Relaxed structures from a DFT study of Cu at the Σ3 (110) twist grain boundary in bcc Mo

They can include metastable forms and reference structures, such as a clean host or a free molecule. Learned potentials proposed many of the starting structures, and made any amorphous part.

A periodic cell (CuMo155), relaxed in r2SCAN with the first 24 atoms held:
156
Lattice="7.7178 5.4573 0 -7.7178 5.4573 0 -1.2939 -1.0299 29.1011" pbc="T T T"
Mo -3.859 4.106 0.008
Mo 3.859 4.106 0.008
Mo -3.859 6.834 0.008
Mo 3.859 6.834 0.008
Mo -1.278 2.285 0.075
Mo 1.276 3.164 0.08
Mo -1.278 5.014 0.075
Mo 6.44 5.014 0.075
Mo -6.442 5.892 0.08
Mo 1.276 5.893 0.08
Mo -1.278 7.742 0.075
Mo 1.276 8.621 0.08
Mo -3.873 1.317 26.81
Mo 1.288 2.204 26.816
Mo -3.873 4.046 26.81
Mo 3.845 4.046 26.81
Mo -6.43 4.932 26.816
Mo 1.288 4.933 26.816
Mo -3.873 6.774 26.81
Mo 1.288 7.661 26.816
Mo -1.293 0.379 26.88
Mo -1.293 3.108 26.88
Mo -1.293 5.836 26.88
Mo -1.293 8.565 26.88
Mo -0.001 1.359 2.289
Mo 2.575 2.272 2.275
Mo -2.574 3.177 2.276
Mo 0 4.086 2.288
Mo -5.144 5.001 2.276
Mo 2.574 5.001 2.276
Mo -2.574 5.905 2.275
Mo 5.144 5.905 2.274
Mo 0 6.815 2.289
Mo 2.574 7.73 2.276
Mo -2.574 8.634 2.276
Mo 0 9.543 2.288
Mo -1.288 2.268 4.506
Mo 1.287 3.172 4.507
Mo -3.859 4.084 4.5
Mo 3.859 4.085 4.499
Mo -1.289 4.997 4.507
Mo 6.429 4.996 4.506
Mo -6.43 5.9 4.504
Mo 1.287 5.901 4.506
Mo -3.859 6.814 4.501
Mo 3.858 6.814 4.501
Mo -1.288 7.725 4.506
Mo 1.287 8.629 4.507
Mo -0.001 1.353 6.737
Mo 2.574 2.26 6.737
Mo -2.577 3.173 6.738
Mo -0.001 4.08 6.737
Mo -5.144 4.991 6.739
Mo 2.573 4.99 6.739
Mo -2.576 5.899 6.737
Mo 5.141 5.9 6.736
Mo -0.001 6.808 6.739
Mo 2.574 7.718 6.738
Mo -2.577 8.629 6.737
Mo -0.001 9.537 6.737
Mo -1.289 2.262 8.967
Mo 1.286 3.166 8.967
Mo -3.859 4.079 8.975
Mo 3.856 4.075 8.971
Mo -1.291 4.989 8.974
Mo 6.429 4.99 8.966
Mo -6.43 5.894 8.967
Mo 1.284 5.892 8.969
Mo -3.86 6.804 8.978
Mo 3.857 6.807 8.974
Mo -1.291 7.716 8.968
Mo 1.285 8.621 8.971
Mo 0.002 1.344 11.18
Mo 2.574 2.255 11.202
Mo -2.58 3.167 11.21
Mo -0.007 4.068 11.19
Mo -5.141 4.987 11.205
Mo 2.568 4.987 11.197
Mo -2.568 5.889 11.212
Mo 5.142 5.889 11.188
Mo -0.013 6.794 11.195
Mo 2.572 7.718 11.196
Mo -2.578 8.618 11.195
Mo 0 9.53 11.178
Mo -1.273 2.26 13.376
Mo 1.27 3.153 13.402
Mo 6.443 4.998 13.384
Mo -6.445 5.872 13.389
Mo 1.262 5.875 13.38
Mo -1.276 7.734 13.386
Mo 1.283 8.599 13.394
Mo -3.855 4.06 13.471
Mo 3.858 4.072 13.451
Mo -1.314 4.994 13.47
Mo -3.862 6.797 13.481
Mo 3.857 6.795 13.455
Mo -0.015 1.332 15.684
Mo -2.574 2.249 15.736
Mo 0.002 4.049 15.657
Mo 5.14 4.966 15.735
Mo -5.151 5.871 15.744
Mo 2.582 5.859 15.743
Mo -0.011 6.771 15.698
Mo -2.572 7.699 15.744
Mo 0.002 9.511 15.676
Mo 2.595 3.125 15.757
Mo -5.097 3.161 15.757
Cu -2.625 4.972 15.809
Mo -1.284 0.403 17.933
Mo 1.284 2.233 17.936
Mo -1.303 3.166 17.903
Mo 3.86 4.046 17.945
Mo -6.434 4.965 17.938
Mo 1.287 4.96 17.941
Mo -1.266 5.866 17.946
Mo -3.83 6.734 17.908
Mo 3.866 6.773 17.943
Mo 1.286 7.69 17.933
Mo -1.284 8.593 17.937
Mo -3.873 4.029 17.982
Mo -0.008 1.326 20.142
Mo 2.58 3.117 20.147
Mo -2.566 2.222 20.163
Mo -5.149 3.129 20.164
Mo 0.002 4.04 20.156
Mo -2.566 4.956 20.162
Mo 5.148 4.956 20.158
Mo -5.151 5.865 20.163
Mo 2.569 5.859 20.157
Mo 0.003 6.776 20.16
Mo -2.572 7.684 20.155
Mo 0 9.499 20.152
Mo -1.286 0.397 22.395
Mo -3.86 1.313 22.39
Mo 1.28 2.217 22.392
Mo -1.287 3.128 22.397
Mo -3.859 4.041 22.389
Mo 3.857 4.041 22.389
Mo -6.435 4.946 22.383
Mo 1.281 4.942 22.384
Mo -1.29 5.856 22.395
Mo -3.859 6.77 22.391
Mo 1.28 7.672 22.394
Mo -1.287 8.585 22.397
Mo -0.005 1.307 24.613
Mo -2.574 2.212 24.614
Mo -5.151 3.127 24.603
Mo 2.567 3.127 24.603
Mo -7.725 4.038 24.618
Mo -0.006 4.038 24.616
Mo -2.574 4.94 24.614
Mo 5.144 4.941 24.613
Mo -5.151 5.854 24.604
Mo 2.569 5.853 24.608
Mo -0.005 6.765 24.614
Mo -2.575 7.668 24.614

A periodic cell (CuMo155), relaxed in r2SCAN with the first 24 atoms held:
156
Lattice="7.7178 5.4573 0 -7.7178 5.4573 0 -1.2939 -1.0299 29.1011" pbc="T T T"
Mo -3.859 4.106 0.008
Mo 3.859 4.106 0.008
Mo -3.859 6.834 0.008
Mo 3.859 6.834 0.008
Mo -1.278 2.285 0.075
Mo 1.276 3.164 0.08
Mo -1.278 5.014 0.075
Mo 6.44 5.014 0.075
Mo -6.442 5.892 0.08
Mo 1.276 5.893 0.08
Mo -1.278 7.742 0.075
Mo 1.276 8.621 0.08
Mo -3.873 1.317 26.81
Mo 1.288 2.204 26.816
Mo -3.873 4.046 26.81
Mo 3.845 4.046 26.81
Mo -6.43 4.932 26.816
Mo 1.288 4.933 26.816
Mo -3.873 6.774 26.81
Mo 1.288 7.661 26.816
Mo -1.293 0.379 26.88
Mo -1.293 3.108 26.88
Mo -1.293 5.836 26.88
Mo -1.293 8.565 26.88
Mo 0.002 1.357 2.288
Mo 2.576 2.272 2.276
Mo -2.572 3.175 2.275
Mo 0.002 4.086 2.29
Mo -5.141 5.001 2.275
Mo 2.576 5 2.274
Mo -2.572 5.905 2.276
Mo 5.146 5.905 2.276
Mo 0.002 6.816 2.287
Mo 2.577 7.729 2.277
Mo -2.572 8.633 2.276
Mo 0.002 9.544 2.289
Mo -1.285 2.266 4.507
Mo 1.291 3.171 4.506
Mo -3.854 4.084 4.501
Mo 3.864 4.084 4.502
Mo -1.283 4.998 4.504
Mo 6.434 4.996 4.507
Mo -6.426 5.9 4.507
Mo 1.291 5.9 4.507
Mo -3.856 6.812 4.5
Mo 3.861 6.811 4.498
Mo -1.284 7.724 4.507
Mo 1.291 8.629 4.507
Mo 0.005 1.35 6.739
Mo 2.582 2.26 6.738
Mo -2.571 3.171 6.732
Mo 0.005 4.078 6.739
Mo -5.14 4.989 6.74
Mo 2.581 4.99 6.739
Mo -2.57 5.901 6.741
Mo 5.148 5.897 6.742
Mo 0.003 6.808 6.739
Mo 2.581 7.717 6.738
Mo -2.572 8.627 6.734
Mo 0.005 9.536 6.737
Mo -1.285 2.26 8.963
Mo 1.295 3.168 8.964
Mo -3.848 4.071 8.967
Mo 3.858 4.064 8.985
Mo -1.284 4.988 8.97
Mo 6.432 4.983 8.963
Mo -6.421 5.892 8.963
Mo 1.294 5.892 8.967
Mo -3.851 6.807 8.969
Mo 3.865 6.805 8.975
Mo -1.274 7.729 8.981
Mo 1.292 8.621 8.971
Mo -0.01 1.362 11.15
Mo 2.559 2.222 11.231
Mo -2.567 3.157 11.198
Mo 0.011 4.075 11.187
Mo -5.12 4.98 11.187
Mo 2.58 4.985 11.199
Mo -2.564 5.887 11.192
Mo 5.148 5.883 11.197
Mo 0.006 6.801 11.185
Mo 2.579 7.711 11.198
Mo -2.569 8.614 11.197
Mo 0.034 9.571 11.223
Cu -6.476 5.871 13.322
Mo -1.234 2.235 13.374
Mo 1.289 3.133 13.394
Mo -3.865 4.076 13.436
Mo -1.27 4.993 13.391
Mo 6.434 4.984 13.387
Mo 1.285 5.872 13.397
Mo -1.256 7.728 13.377
Mo 1.291 8.603 13.392
Mo 3.847 4.058 13.451
Mo -3.853 6.795 13.476
Mo 3.865 6.793 13.456
Mo 0.002 1.326 15.661
Mo -2.577 2.237 15.738
Mo -5.137 3.112 15.747
Mo -0.005 4.05 15.678
Mo 5.13 4.965 15.739
Mo -5.177 5.853 15.663
Mo -0.003 6.773 15.682
Mo -2.59 7.684 15.727
Mo -0.007 9.506 15.655
Mo 2.582 3.13 15.756
Mo -2.598 4.962 15.751
Mo 2.58 5.851 15.75
Mo -1.283 0.402 17.928
Mo 1.278 2.223 17.922
Mo -1.287 3.127 17.936
Mo 3.861 4.044 17.949
Mo -3.873 4.051 17.934
Mo -6.428 4.958 17.919
Mo 1.28 4.958 17.944
Mo -1.293 5.858 17.935
Mo -3.866 6.777 17.939
Mo 1.278 7.686 17.937
Mo -1.286 8.59 17.93
Mo 3.86 6.772 17.952
Mo -0.005 9.501 20.149
Mo -0.004 1.309 20.15
Mo -2.575 2.226 20.155
Mo -5.151 3.131 20.158
Mo 2.567 3.127 20.16
Mo -0.005 4.04 20.152
Mo -2.575 4.955 20.157
Mo 5.146 4.952 20.159
Mo -5.153 5.858 20.152
Mo 2.568 5.857 20.16
Mo -0.007 6.772 20.154
Mo -2.574 7.681 20.159
Mo -1.291 0.398 22.395
Mo -3.862 1.312 22.39
Mo 1.277 2.215 22.388
Mo -1.291 3.127 22.396
Mo -3.863 4.041 22.389
Mo 3.855 4.039 22.39
Mo -6.439 4.944 22.388
Mo 1.278 4.943 22.39
Mo -1.292 5.855 22.395
Mo -3.862 6.769 22.39
Mo 1.277 7.673 22.389
Mo -1.291 8.585 22.397
Mo -0.008 1.308 24.616
Mo -2.577 2.211 24.613
Mo -5.152 3.125 24.605
Mo 2.565 3.126 24.605
Mo -7.726 4.036 24.615
Mo -0.008 4.036 24.614
Mo -2.577 4.939 24.615
Mo 5.141 4.94 24.616
Mo -5.153 5.855 24.604
Mo 2.565 5.855 24.604
Mo -0.007 6.764 24.615
Mo -2.577 7.668 24.614

A periodic cell (CuMo155), relaxed in r2SCAN with the first 24 atoms held:
156
Lattice="7.7178 5.4573 0 -7.7178 5.4573 0 -1.2939 -1.0299 29.1011" pbc="T T T"
Mo -3.859 4.106 0.008
Mo 3.859 4.106 0.008
Mo -3.859 6.834 0.008
Mo 3.859 6.834 0.008
Mo -1.278 2.285 0.075
Mo 1.276 3.164 0.08
Mo -1.278 5.014 0.075
Mo 6.44 5.014 0.075
Mo -6.442 5.892 0.08
Mo 1.276 5.893 0.08
Mo -1.278 7.742 0.075
Mo 1.276 8.621 0.08
Mo -3.873 1.317 26.81
Mo 1.288 2.204 26.816
Mo -3.873 4.046 26.81
Mo 3.845 4.046 26.81
Mo -6.43 4.932 26.816
Mo 1.288 4.933 26.816
Mo -3.873 6.774 26.81
Mo 1.288 7.661 26.816
Mo -1.293 0.379 26.88
Mo -1.293 3.108 26.88
Mo -1.293 5.836 26.88
Mo -1.293 8.565 26.88
Mo 0 1.364 2.289
Mo 2.575 2.278 2.276
Mo -2.574 3.183 2.275
Mo 0 4.092 2.289
Mo -5.143 5.007 2.276
Mo 2.575 5.007 2.275
Mo -2.573 5.911 2.276
Mo 5.144 5.911 2.276
Mo 0 6.821 2.288
Mo 2.574 7.736 2.276
Mo -2.573 8.64 2.275
Mo 0 9.55 2.29
Mo -1.288 2.281 4.507
Mo 1.287 3.185 4.505
Mo -3.86 4.096 4.5
Mo 3.858 4.096 4.502
Mo -1.288 5.009 4.506
Mo 6.43 5.009 4.507
Mo -6.43 5.913 4.506
Mo 1.288 5.913 4.506
Mo -3.86 6.826 4.5
Mo 3.858 6.825 4.5
Mo -1.288 7.737 4.507
Mo 1.287 8.642 4.506
Mo -0.002 1.371 6.737
Mo 2.575 2.279 6.74
Mo -2.576 3.19 6.736
Mo -0.001 4.098 6.738
Mo -5.144 5.009 6.739
Mo 2.574 5.008 6.738
Mo -2.577 5.917 6.738
Mo 5.141 5.918 6.738
Mo -0.002 6.828 6.737
Mo 2.575 7.737 6.739
Mo -2.577 8.648 6.736
Mo -0.001 9.558 6.738
Mo -1.29 2.284 8.967
Mo 1.283 3.188 8.967
Mo -3.862 4.104 8.978
Mo 3.855 4.099 8.974
Mo -1.293 5.013 8.967
Mo 6.429 5.016 8.969
Mo -6.431 5.918 8.973
Mo 1.284 5.918 8.966
Mo -3.863 6.828 8.975
Mo 3.858 6.832 8.972
Mo -1.29 7.744 8.971
Mo 1.286 8.648 8.967
Mo 0.001 1.382 11.193
Mo 2.573 2.279 11.209
Mo -2.579 3.194 11.203
Mo -0.007 4.106 11.183
Mo -5.156 5.015 11.21
Mo 2.57 5.015 11.189
Mo -2.583 5.918 11.207
Mo 5.145 5.918 11.195
Mo -0.006 6.834 11.177
Mo 2.574 7.745 11.195
Mo -2.578 8.644 11.195
Mo 0.006 9.57 11.192
Mo -1.273 2.302 13.399
Mo 1.274 3.188 13.388
Mo -1.277 5.04 13.39
Mo 6.452 5.033 13.377
Mo 1.272 5.911 13.389
Mo 3.858 6.811 13.45
Mo -1.285 7.771 13.39
Mo 1.27 8.625 13.384
Mo -3.867 4.089 13.493
Mo 3.859 4.09 13.451
Mo -6.413 5.905 13.467
Mo -3.868 6.823 13.469
Mo -0.01 1.321 15.658
Mo -5.155 3.089 15.746
Mo 2.569 3.08 15.743
Mo 0.005 4.03 15.689
Mo -2.573 4.916 15.743
Mo 5.13 4.929 15.737
Mo 2.571 5.817 15.741
Mo -0.007 6.765 15.678
Mo -2.621 7.63 15.748
Mo 0.013 9.508 15.696
Mo -2.6 2.204 15.751
Cu -5.096 5.815 15.792
Mo -1.293 0.378 17.943
Mo 1.296 2.173 17.904
Mo -1.291 3.105 17.938
Mo 3.85 4.019 17.944
Mo -3.89 4.058 17.909
Mo -6.456 4.93 17.942
Mo 1.277 4.934 17.933
Mo -1.291 5.832 17.94
Mo 3.852 6.745 17.944
Mo 1.279 7.66 17.936
Mo -1.292 8.563 17.934
Mo -3.85 6.764 17.981
Mo -2.586 2.218 20.148
Mo -0.002 4.011 20.143
Mo -0.012 1.296 20.156
Mo -5.152 3.11 20.154
Mo 2.56 3.114 20.162
Mo -2.574 4.929 20.164
Mo 5.142 4.934 20.157
Mo -5.157 5.838 20.16
Mo 2.563 5.837 20.158
Mo -0.009 6.751 20.152
Mo -2.574 7.664 20.164
Mo -0.013 9.475 20.159
Mo -1.293 0.387 22.392
Mo -3.865 1.298 22.388
Mo 1.275 2.201 22.391
Mo -1.292 3.113 22.398
Mo -3.866 4.027 22.39
Mo 3.853 4.026 22.389
Mo -6.44 4.931 22.388
Mo 1.274 4.932 22.39
Mo -1.294 5.842 22.39
Mo -3.866 6.756 22.388
Mo 1.275 7.659 22.39
Mo -1.292 8.573 22.401
Mo -0.009 1.3 24.616
Mo -2.578 2.203 24.613
Mo -5.153 3.119 24.603
Mo 2.564 3.118 24.604
Mo -7.728 4.029 24.614
Mo -0.01 4.03 24.613
Mo -2.577 4.933 24.614
Mo 5.139 4.934 24.618
Mo -5.154 5.847 24.603
Mo 2.564 5.848 24.602
Mo -0.007 6.757 24.618
Mo -2.577 7.661 24.614

A periodic cell (CuMo155), relaxed in r2SCAN with the first 24 atoms held:
156
Lattice="7.7178 5.4573 0 -7.7178 5.4573 0 -1.2939 -1.0299 29.1011" pbc="T T T"
Mo -3.859 4.106 0.008
Mo 3.859 4.106 0.008
Mo -3.859 6.834 0.008
Mo 3.859 6.834 0.008
Mo -1.278 2.285 0.075
Mo 1.276 3.164 0.08
Mo -1.278 5.014 0.075
Mo 6.44 5.014 0.075
Mo -6.442 5.892 0.08
Mo 1.276 5.893 0.08
Mo -1.278 7.742 0.075
Mo 1.276 8.621 0.08
Mo -3.873 1.317 26.81
Mo 1.288 2.204 26.816
Mo -3.873 4.046 26.81
Mo 3.845 4.046 26.81
Mo -6.43 4.932 26.816
Mo 1.288 4.933 26.816
Mo -3.873 6.774 26.81
Mo 1.288 7.661 26.816
Mo -1.293 0.379 26.88
Mo -1.293 3.108 26.88
Mo -1.293 5.836 26.88
Mo -1.293 8.565 26.88
Mo -0.001 1.364 2.29
Mo 2.574 2.278 2.275
Mo -2.575 3.182 2.276
Mo 0 4.092 2.287
Mo -5.144 5.007 2.276
Mo 2.573 5.007 2.276
Mo -2.574 5.91 2.275
Mo 5.144 5.911 2.274
Mo -0.001 6.821 2.289
Mo 2.574 7.736 2.276
Mo -2.575 8.64 2.277
Mo -0.001 9.548 2.287
Mo -1.289 2.279 4.507
Mo 1.287 3.184 4.506
Mo -3.86 4.096 4.5
Mo 3.859 4.097 4.498
Mo -1.29 5.007 4.508
Mo 6.429 5.008 4.508
Mo -6.433 5.909 4.503
Mo 1.286 5.911 4.506
Mo -3.862 6.824 4.501
Mo 3.857 6.824 4.502
Mo -1.289 7.736 4.508
Mo 1.286 8.641 4.507
Mo -0.002 1.37 6.738
Mo 2.573 2.277 6.733
Mo -2.579 3.188 6.736
Mo -0.003 4.098 6.739
Mo -5.146 5.005 6.742
Mo 2.572 5.008 6.744
Mo -2.576 5.916 6.738
Mo 5.138 5.916 6.737
Mo -0.003 6.827 6.738
Mo 2.574 7.736 6.736
Mo -2.578 8.646 6.737
Mo -0.002 9.555 6.739
Mo -1.293 2.279 8.965
Mo 1.286 3.186 8.963
Mo -3.865 4.097 8.969
Mo 3.854 4.099 8.974
Mo -1.295 5.011 8.964
Mo 6.426 5.012 8.967
Mo -6.432 5.916 8.969
Mo 1.287 5.92 8.963
Mo -3.868 6.833 8.967
Mo 3.861 6.838 8.984
Mo -1.291 7.74 8.972
Mo 1.276 8.633 8.979
Mo -0.007 1.372 11.186
Mo 2.57 2.285 11.199
Mo -2.558 3.22 11.23
Mo 0.011 4.085 11.152
Mo -5.151 5.014 11.192
Mo 2.571 5.016 11.194
Mo -2.594 5.919 11.19
Mo 5.14 5.916 11.198
Mo -0.033 6.79 11.222
Mo 2.57 7.743 11.195
Mo -2.577 8.647 11.197
Mo -0.004 9.56 11.185
Cu -1.24 5.038 13.339
Mo -1.284 2.317 13.39
Mo 1.242 3.212 13.381
Mo 6.435 5.036 13.393
Mo -6.444 5.912 13.395
Mo 1.285 5.922 13.387
Mo -3.843 6.801 13.437
Mo 3.87 6.819 13.445
Mo -1.291 7.762 13.39
Mo 1.259 8.636 13.38
Mo -3.865 4.076 13.474
Mo 3.855 4.086 13.455
Mo -0.009 6.765 15.641
Mo -0.001 1.306 15.681
Mo -2.586 2.205 15.744
Mo -5.135 3.101 15.732
Mo 2.57 3.089 15.744
Mo -0.009 4.031 15.662
Mo -2.552 4.945 15.665
Mo 5.13 4.938 15.742
Mo 2.579 5.82 15.74
Mo -2.591 7.682 15.748
Mo -0.003 9.502 15.682
Mo -5.128 5.827 15.756
Mo -1.291 0.382 17.944
Mo 1.278 2.211 17.937
Mo -1.288 3.116 17.922
Mo -3.859 4.015 17.938
Mo -6.434 4.937 17.936
Mo 1.273 4.937 17.924
Mo -1.299 5.839 17.922
Mo -3.853 6.743 17.938
Mo 3.851 6.748 17.946
Mo 1.277 7.661 17.929
Mo -1.287 8.567 17.937
Mo 3.851 4.021 17.952
Mo -0.007 6.751 20.148
Mo -0.007 1.297 20.152
Mo -2.575 2.21 20.16
Mo -5.152 3.112 20.158
Mo 2.566 3.111 20.155
Mo -0.008 4.028 20.151
Mo -2.573 4.936 20.153
Mo 5.142 4.937 20.16
Mo -5.151 5.838 20.157
Mo 2.563 5.842 20.158
Mo -2.575 7.664 20.159
Mo -0.006 9.479 20.154
Mo -1.292 0.387 22.396
Mo -3.863 1.3 22.39
Mo 1.277 2.204 22.39
Mo -1.291 3.116 22.395
Mo -3.864 4.028 22.39
Mo 3.853 4.029 22.39
Mo -6.439 4.933 22.388
Mo 1.277 4.933 22.388
Mo -1.292 5.844 22.395
Mo -3.862 6.756 22.389
Mo 1.278 7.66 22.389
Mo -1.29 8.572 22.395
Mo -0.008 1.301 24.614
Mo -2.576 2.204 24.616
Mo -5.152 3.12 24.602
Mo 2.565 3.12 24.603
Mo -7.726 4.031 24.615
Mo -0.008 4.03 24.616
Mo -2.576 4.934 24.614
Mo 5.142 4.933 24.614
Mo -5.153 5.849 24.604
Mo 2.565 5.848 24.605
Mo -0.008 6.759 24.615
Mo -2.577 7.662 24.615

A periodic cell (CuMo155), relaxed in r2SCAN with the first 24 atoms held:
156
Lattice="7.7178 5.4573 0 -7.7178 5.4573 0 -1.2939 -1.0299 29.1011" pbc="T T T"
Mo -3.859 4.106 0.008
Mo 3.859 4.106 0.008
Mo -3.859 6.834 0.008
Mo 3.859 6.834 0.008
Mo -1.278 2.285 0.075
Mo 1.276 3.164 0.08
Mo -1.278 5.014 0.075
Mo 6.44 5.014 0.075
Mo -6.442 5.892 0.08
Mo 1.276 5.893 0.08
Mo -1.278 7.742 0.075
Mo 1.276 8.621 0.08
Mo -3.873 1.317 26.81
Mo 1.288 2.204 26.816
Mo -3.873 4.046 26.81
Mo 3.845 4.046 26.81
Mo -6.43 4.932 26.816
Mo 1.288 4.933 26.816
Mo -3.873 6.774 26.81
Mo 1.288 7.661 26.816
Mo -1.293 0.379 26.88
Mo -1.293 3.108 26.88
Mo -1.293 5.836 26.88
Mo -1.293 8.565 26.88
Mo -0.005 1.381 2.289
Mo 2.57 2.297 2.276
Mo -2.578 3.2 2.276
Mo -0.005 4.11 2.288
Mo -5.148 5.025 2.275
Mo 2.57 5.025 2.275
Mo -2.579 5.929 2.276
Mo 5.139 5.929 2.276
Mo -0.005 6.839 2.288
Mo 2.571 7.754 2.276
Mo -2.578 8.659 2.275
Mo -0.005 9.568 2.289
Mo -1.297 2.314 4.506
Mo 1.279 3.218 4.505
Mo -3.868 4.129 4.501
Mo 3.85 4.13 4.502
Mo -1.296 5.043 4.506
Mo 6.421 5.042 4.507
Mo -6.439 5.946 4.506
Mo 1.278 5.946 4.504
Mo -3.868 6.858 4.5
Mo 3.85 6.858 4.5
Mo -1.296 7.772 4.507
Mo 1.279 8.674 4.505
Mo -0.014 1.419 6.739
Mo 2.561 2.327 6.741
Mo -2.589 3.239 6.736
Mo -0.015 4.147 6.738
Mo -5.156 5.056 6.739
Mo 2.563 5.058 6.739
Mo -2.588 5.969 6.735
Mo 5.13 5.969 6.737
Mo -0.014 6.878 6.74
Mo 2.561 7.784 6.739
Mo -2.589 8.696 6.735
Mo -0.014 9.607 6.739
Mo -1.303 2.346 8.976
Mo 1.269 3.256 8.963
Mo -3.877 4.162 8.968
Mo 3.842 4.166 8.974
Mo -1.307 5.077 8.968
Mo 6.414 5.077 8.971
Mo -6.45 5.983 8.971
Mo 1.269 5.982 8.966
Mo -3.877 6.894 8.973
Mo 3.842 6.893 8.972
Mo -1.303 7.81 8.971
Mo 1.271 8.714 8.967
Mo -0.016 1.457 11.186
Mo 2.55 2.359 11.193
Mo -2.601 3.264 11.193
Mo -0.025 4.183 11.186
Mo -5.164 5.087 11.196
Mo 2.553 5.089 11.196
Mo -2.597 5.998 11.189
Mo 5.128 6.001 11.211
Mo -0.019 6.919 11.182
Mo 2.55 7.817 11.199
Mo -2.589 8.736 11.205
Mo -0.018 9.651 11.201
Mo -1.297 2.427 13.44
Mo 1.253 3.29 13.394
Mo -3.888 4.148 13.434
Mo 3.833 4.146 13.437
Mo -1.309 5.146 13.377
Mo 6.429 5.173 13.442
Mo -6.466 6.035 13.432
Mo 1.252 6.009 13.398
Mo -3.891 6.882 13.432
Mo 3.832 6.872 13.45
Mo -1.305 7.868 13.393
Mo 1.253 8.749 13.411
Cu -0.055 1.257 15.692
Mo -2.614 2.134 15.731
Mo 2.497 2.969 15.736
Mo -0.037 4 15.692
Mo -2.606 4.853 15.728
Mo 5.111 4.859 15.74
Mo -5.176 5.694 15.725
Mo 2.541 5.73 15.745
Mo -0.035 6.722 15.693
Mo -2.621 7.581 15.731
Mo -0.034 9.434 15.706
Mo -5.177 2.994 15.757
Mo 1.256 2.135 17.939
Mo -1.299 3.015 17.904
Mo -3.888 3.95 17.942
Mo 3.824 3.949 17.944
Mo -6.486 4.893 17.916
Mo 1.246 4.87 17.938
Mo -1.323 5.782 17.936
Mo -3.892 6.679 17.948
Mo 1.254 7.594 17.942
Mo -1.319 8.502 17.941
Mo -1.333 0.312 17.953
Mo 3.825 6.678 17.953
Mo -0.029 3.974 20.15
Mo -0.03 1.245 20.157
Mo -2.599 2.161 20.161
Mo -5.178 3.07 20.151
Mo 2.545 3.064 20.162
Mo -2.592 4.875 20.151
Mo 5.116 4.881 20.166
Mo -5.172 5.786 20.157
Mo 2.546 5.79 20.157
Mo -0.03 6.703 20.158
Mo -2.602 7.613 20.158
Mo -0.029 9.429 20.154
Mo -1.305 0.354 22.392
Mo -3.878 1.265 22.385
Mo 1.262 2.169 22.388
Mo -1.306 3.082 22.395
Mo -3.879 3.995 22.391
Mo 3.838 3.995 22.394
Mo -6.456 4.898 22.392
Mo 1.263 4.898 22.391
Mo -1.308 5.811 22.393
Mo -3.88 6.722 22.386
Mo 1.264 7.626 22.39
Mo -1.308 8.54 22.396
Mo -0.016 1.284 24.615
Mo -2.584 2.186 24.615
Mo -5.16 3.1 24.602
Mo 2.558 3.101 24.602
Mo -7.733 4.014 24.616
Mo -0.016 4.013 24.614
Mo -2.585 4.916 24.614
Mo 5.132 4.915 24.615
Mo -5.161 5.831 24.604
Mo 2.556 5.832 24.607
Mo -0.016 6.741 24.615
Mo -2.583 7.642 24.617
